Relaxed crystal structures

K2SrO2 (Ibam), relaxed in HSE06:
{"group": "Ibam", "cell": {"a": 6.515, "b": 10.332, "c": 6.809}, "sites": [["Sr", "4a", 0, 0, 0.25], ["K", "8j", 0.092, 0.346, 0], ["O", "8j", 0.204, 0.1017, 0]]}

SrO (Pm-3m), relaxed in HSE06:
{"group": "Pm-3m", "cell": {"a": 3.1}, "sites": [["Sr", "1a", 0, 0, 0], ["O", "1b", 0.5, 0.5, 0.5]]}

SrO (F-43m), relaxed in HSE06:
{"group": "F-43m", "cell": {"a": 5.575}, "sites": [["Sr", "4a", 0, 0, 0], ["O", "4c", 0.25, 0.25, 0.25]]}
